Relaxed structures: P63/mmc Sr(0001) on Fdd2 Y3Ge5(010)

5 cells of Sr(0001) on 2 of Y3Ge5(010), with [1-100] along [101]; the film is strained by +3.2% and −3.7% in the plane and −0.1% along its normal. The learned potential PET-MAD placed the film on the substrate, for up to three pairs of terminations. DFT then relaxed up to 6 Å on each side of the interface, with the rest of the substrate held and the rest of the film rigid, and the same atoms of each slab alone.

The interface (30 Ge, 20 Sr and 18 Y atoms), relaxed in r2SCAN+rVV10:
68
Lattice="-2.8722 6.8453 0 -8.6166 -6.8453 0 0 0 38.4" pbc="T T F"
Ge -8.422 -1.095 6.886
Ge -2.678 -1.095 6.886
Ge -8.703 1.303 7.015
Ge -2.959 1.303 7.015
Y -8.588 -6.748 7.183
Y -5.716 0.097 7.183
Ge -10.118 -2.256 8.3
Ge -4.374 -2.256 8.3
Y -7.128 -3.304 8.474
Y -4.256 3.541 8.474
Ge -6.94 2.187 8.732
Ge -1.196 2.187 8.732
Y -8.594 0.012 9.942
Y -2.849 0.012 9.942
Ge -5.703 -0.803 9.953
Ge -2.83 6.042 9.953
Ge -7.549 -4.738 10.995
Ge -4.677 2.108 10.995
Y -4.388 -3.335 11.366
Ge -7.186 -2.258 11.413
Y -1.516 3.511 11.366
Ge -4.314 4.587 11.413
Ge -8.622 1.181 12.725
Ge -2.877 1.181 12.725
Y -5.824 0.102 12.804
Y -0.079 0.102 12.804
Ge -8.963 -1.297 13.12
Ge -3.219 -1.297 13.12
Y -7.175 -3.392 14.204
Ge -7.215 2.559 14.246
Y -4.282 3.465 14.196
Ge -1.462 2.517 14.302
Ge -5.537 -1.201 15.393
Ge -2.658 5.643 15.447
Ge -5.574 1.28 15.644
Y -8.496 0.08 15.714
Y -2.736 0.073 15.742
Ge -8.4 -5.561 15.769
Y -9.995 -3.361 17.048
Y -4.231 -3.314 16.962
Ge -7.056 -2.414 17.188
Ge -4.235 4.447 17.162
Y -5.698 0.149 18.206
Y -11.421 -0.081 18.356
Ge -8.7 1.477 18.403
Ge -2.724 1.332 18.604
Ge -2.977 -1.17 18.724
Ge -8.481 -1.125 18.77
Sr -4.611 3.191 20.272
Sr -5.692 -2.647 20.37
Sr -9.337 -3.505 20.807
Sr -8.851 0.432 21.385
Sr -2.382 -0.054 21.531
Sr -7.048 2.835 24.397
Sr -3.048 4.169 24.363
Sr -8.314 -5.451 24.642
Sr -7.596 -1.474 24.651
Sr -3.828 0.107 24.944
Sr -9.419 -3.209 28.174
Sr -5.398 -1.84 28.174
Sr -1.377 -0.471 28.174
Sr -8.845 0.898 28.174
Sr -4.824 2.267 28.174
Sr -8.288 -5.414 31.606
Sr -7.713 -1.306 31.606
Sr -3.692 0.063 31.606
Sr -7.139 2.801 31.606
Sr -3.118 4.17 31.606

The strained slab of P63/mmc Sr(0001) alone (20 Sr atoms), relaxed in r2SCAN+rVV10:
20
Lattice="-2.8722 6.8453 0 -8.6166 -6.8453 0 0 0 24" pbc="T T F"
Sr -9.406 -3.237 6.815
Sr -5.388 -1.866 6.816
Sr -1.366 -0.498 6.817
Sr -8.833 0.87 6.815
Sr -4.81 2.241 6.812
Sr -8.238 -5.381 10.245
Sr -7.665 -1.277 10.246
Sr -3.645 0.091 10.244
Sr -7.089 2.828 10.242
Sr -3.068 4.2 10.244
Sr -9.424 -3.303 13.756
Sr -5.403 -1.934 13.756
Sr -1.382 -0.565 13.756
Sr -8.849 0.804 13.756
Sr -4.828 2.173 13.756
Sr -8.292 -5.508 17.188
Sr -7.717 -1.4 17.188
Sr -3.696 -0.031 17.188
Sr -7.143 2.707 17.188
Sr -3.122 4.076 17.188

The interface (30 Ge, 20 Sr and 18 Y atoms), relaxed in r2SCAN+rVV10:
68
Lattice="-2.8722 6.8453 0 -8.6166 -6.8453 0 0 0 38.4" pbc="T T F"
Ge -7.148 -4.263 6.899
Ge -4.276 2.582 6.899
Y -7.132 3.27 7.143
Y -1.388 3.27 7.143
Ge -8.382 -1.282 7.955
Ge -2.638 -1.282 7.955
Y -8.559 -6.744 8.396
Y -5.686 0.102 8.396
Ge -8.655 1.153 8.392
Ge -2.911 1.153 8.392
Y -7.105 -3.307 9.827
Ge -10.024 -2.241 9.756
Ge -4.28 -2.241 9.756
Y -4.233 3.538 9.827
Ge -6.87 2.115 10.147
Ge -1.126 2.115 10.147
Ge -5.759 -0.773 11.227
Ge -2.887 6.072 11.227
Y -8.643 -0.003 11.26
Y -2.899 -0.003 11.26
Ge -7.527 -4.72 12.361
Ge -4.655 2.126 12.361
Y -4.387 -3.321 12.677
Y -1.515 3.524 12.677
Ge -7.186 -2.241 12.757
Ge -4.314 4.604 12.757
Y -5.822 0.09 14.133
Ge -8.633 1.174 14.063
Ge -2.881 1.199 14.068
Y -0.075 0.108 14.157
Ge -8.979 -1.321 14.52
Ge -3.21 -1.307 14.456
Ge -7.138 2.644 15.499
Y -7.133 -3.374 15.609
Ge -1.393 2.682 15.561
Y -4.274 3.459 15.605
Ge -5.419 -1.25 16.717
Ge -2.599 5.619 16.771
Y -2.769 0.126 16.916
Y -8.582 0.176 16.983
Ge -5.825 1.149 17.137
Ge -8.647 -5.618 17.157
Y -4.233 -3.362 18.23
Y -10 -3.297 18.346
Ge -7.138 -1.934 18.585
Ge -4.14 2.205 18.645
Ge -4.403 4.719 18.566
Ge -6.967 -4.448 18.796
Sr -0.095 0.14 20.256
Sr -4.334 -0.634 20.485
Sr -7.72 1.228 21.016
Sr -3.909 3.361 21.449
Sr -7.907 -2.822 21.464
Sr -2.307 0.727 24.331
Sr -10.423 -1.954 24.631
Sr -6.318 -0.574 24.617
Sr -6.03 3.506 24.669
Sr -6.978 -4.827 24.76
Sr -8.134 -2.525 28.151
Sr -4.113 -1.156 28.151
Sr -0.092 0.213 28.151
Sr -7.56 1.582 28.151
Sr -3.539 2.952 28.151
Sr -7.002 -4.729 31.582
Sr -10.449 -1.991 31.582
Sr -6.428 -0.622 31.582
Sr -2.407 0.747 31.582
Sr -5.853 3.485 31.582

The slab of Fdd2 Y3Ge5(010) alone (30 Ge and 18 Y atoms), relaxed in r2SCAN+rVV10:
48
Lattice="-2.8722 6.8453 0 -8.6166 -6.8453 0 0 0 25.6" pbc="T T F"
Ge -7.148 -4.263 6.951
Ge -4.276 2.582 6.951
Y -7.132 3.27 7.194
Y -1.388 3.27 7.194
Ge -8.382 -1.282 8.006
Ge -2.638 -1.282 8.006
Y -8.559 -6.744 8.447
Y -5.686 0.102 8.447
Ge -8.655 1.153 8.443
Ge -2.911 1.153 8.443
Ge -10.024 -2.241 9.807
Ge -4.28 -2.241 9.807
Y -7.105 -3.307 9.879
Y -4.233 3.538 9.879
Ge -6.87 2.115 10.199
Ge -1.126 2.115 10.199
Ge -5.759 -0.773 11.278
Y -8.643 -0.003 11.311
Y -2.899 -0.003 11.311
Ge -2.887 6.072 11.278
Ge -7.527 -4.72 12.413
Ge -4.655 2.126 12.413
Y -4.387 -3.321 12.729
Y -1.515 3.524 12.729
Ge -7.186 -2.241 12.808
Ge -4.314 4.604 12.808
Ge -8.638 1.182 14.143
Ge -2.894 1.182 14.143
Y -5.831 0.101 14.189
Y -0.087 0.1 14.189
Ge -8.976 -1.302 14.523
Ge -3.232 -1.302 14.523
Y -7.162 -3.402 15.623
Ge -7.153 2.62 15.621
Ge -1.409 2.621 15.621
Y -4.29 3.444 15.624
Ge -5.469 -1.257 16.787
Ge -2.599 5.588 16.789
Y -8.578 0.117 17.066
Y -2.834 0.116 17.066
Ge -8.671 -5.684 17.252
Ge -5.799 1.16 17.255
Y -10.027 -3.324 18.401
Y -4.283 -3.324 18.4
Ge -7.247 -2.108 18.515
Ge -4.376 4.737 18.516
Ge -6.989 -4.516 18.634
Ge -4.115 2.329 18.633
